Relaxed surfaces of SnCdLi2S4 (C2/m)

Miller indices refer to the conventional cell with roughly a = 13.4 Å, b = 7.8 Å, c = 7.0 Å, beta = 89.5°. A slab's termination, or an adsorbate's site, needn't be the most stable one. Unless it was free, the lattice is the bulk crystal's, which may come from another functional.

A (100) slab (4 Cd, 8 Li, 16 S and 4 Sn atoms), relaxed in r2SCAN+rVV10:
32
Lattice="7.0207 0 0 0 8.0036 0 0 0 25.5398" pbc="T T F"
S 2.171 2.073 7.322
S 2.171 5.93 7.322
Li 4.509 2.049 7.701
Li 4.509 5.955 7.701
S 5.795 4.002 7.958
S 5.571 0 8.159
Cd 1.166 0 8.333
Sn 1.18 4.002 8.311
Cd 5.632 4.002 10.537
Sn 5.563 0 10.568
S 1.162 4.002 10.749
S 0.913 0 10.923
S 4.433 1.951 11.386
S 4.433 6.053 11.386
Li 1.974 1.967 11.693
Li 1.974 6.037 11.693
Li 4.522 1.967 13.847
Li 4.522 6.037 13.847
S 2.063 1.951 14.154
S 2.063 6.053 14.154
S 5.583 0 14.616
S 5.334 4.002 14.791
Sn 0.934 0 14.972
Cd 0.864 4.002 15.003
Cd 5.331 0 17.207
Sn 5.316 4.002 17.228
S 0.925 0 17.381
S 0.701 4.002 17.582
Li 1.987 2.049 17.839
Li 1.987 5.955 17.839
S 4.326 2.073 18.217
S 4.326 5.93 18.217

A (310) slab (6 Cd, 12 Li, 24 S and 6 Sn atoms), relaxed in r2SCAN+rVV10:
48
Lattice="7.0207 0 0 0.2622 13.6803 0 0 0 26.458" pbc="T T F"
S 5.694 12.595 7.133
S 2.286 1.414 7.676
Cd 0.946 13.281 7.757
Li 4.424 0.632 8.453
S 5.85 2.565 9.039
S 4.789 9.221 8.998
Sn 5.748 11.329 9.198
Sn 1.213 2.595 9.472
S 2.24 4.731 9.487
Li 2.481 9.477 9.488
S 1.136 11.434 9.56
Li 4.608 4.468 9.709
S 4.664 12.896 10.776
S 5.634 6.042 11.141
Li 4.826 8.297 11.2
Li 2.217 12.743 11.242
Cd 5.671 1.348 11.355
Cd 1.196 5.956 11.401
S 1.198 1.326 11.563
S 2.339 8.203 11.551
S 5.858 9.705 12.82
S 4.439 2.782 13.031
Li 4.761 11.805 13.014
Sn 1.206 9.511 13.2
Sn 5.553 4.904 13.258
Li 1.998 2.61 13.444
S 2.32 11.633 13.427
S 0.9 4.709 13.638
S 4.419 6.212 14.906
S 5.561 13.088 14.895
Cd 5.562 8.459 15.057
Cd 1.087 13.067 15.103
Li 4.541 1.672 15.216
Li 1.933 6.117 15.258
S 1.125 8.372 15.317
S 2.095 1.518 15.682
Li 2.151 9.946 16.749
S 5.622 2.981 16.898
Li 4.277 4.937 16.97
S 4.519 9.684 16.971
Sn 5.545 11.819 16.986
Sn 1.01 3.086 17.26
S 0.908 11.849 17.419
S 1.97 5.194 17.46
Li 2.072 0.102 18.005
Cd 5.812 1.134 18.701
S 4.473 13.001 18.782
S 1.064 1.819 19.325

A (100) slab (6 Cd, 12 Li, 24 S and 6 Sn atoms), relaxed in r2SCAN+rVV10 with the first 20 atoms held:
48
Lattice="7.0207 0 0 0 8.0036 0 0 0 32.0988" pbc="T T F"
Li 1.904 1.952 11.791
Li 1.904 6.051 11.791
Li 4.592 1.952 13.749
Li 4.592 6.051 13.749
S 2.161 1.941 14.233
S 2.161 6.063 14.233
S 5.703 0 14.501
S 5.438 4.002 14.634
Sn 1.023 0 15.057
Cd 0.971 4.002 15.064
Cd 5.263 0 17.035
Sn 5.212 4.002 17.042
S 0.796 0 17.465
S 0.532 4.002 17.598
S 4.073 2.061 17.866
S 4.073 5.943 17.866
Li 1.642 2.05 18.35
Li 1.642 5.954 18.35
Li 4.33 2.05 20.308
Li 4.33 5.954 20.308
S 2.201 2.078 7.414
S 2.201 5.926 7.414
Li 4.545 2.052 7.718
Li 4.545 5.952 7.718
S 5.831 4.002 7.967
S 5.612 0 8.138
Cd 1.203 0 8.414
Sn 1.201 4.002 8.4
Sn 5.515 0 10.543
Cd 5.584 4.002 10.538
S 1.105 4.002 10.84
S 0.849 0 10.991
S 4.349 1.944 11.323
S 4.349 6.06 11.323
S 1.886 2.058 20.776
S 1.886 5.946 20.776
S 5.385 4.002 21.108
S 5.129 0 21.258
Cd 0.65 0 21.561
Sn 0.719 4.002 21.556
Sn 5.034 0 23.699
Cd 5.031 4.002 23.684
S 0.622 4.002 23.961
S 0.403 0 24.132
Li 1.689 1.95 24.381
Li 1.689 6.054 24.381
S 4.033 1.924 24.685
S 4.033 6.08 24.685
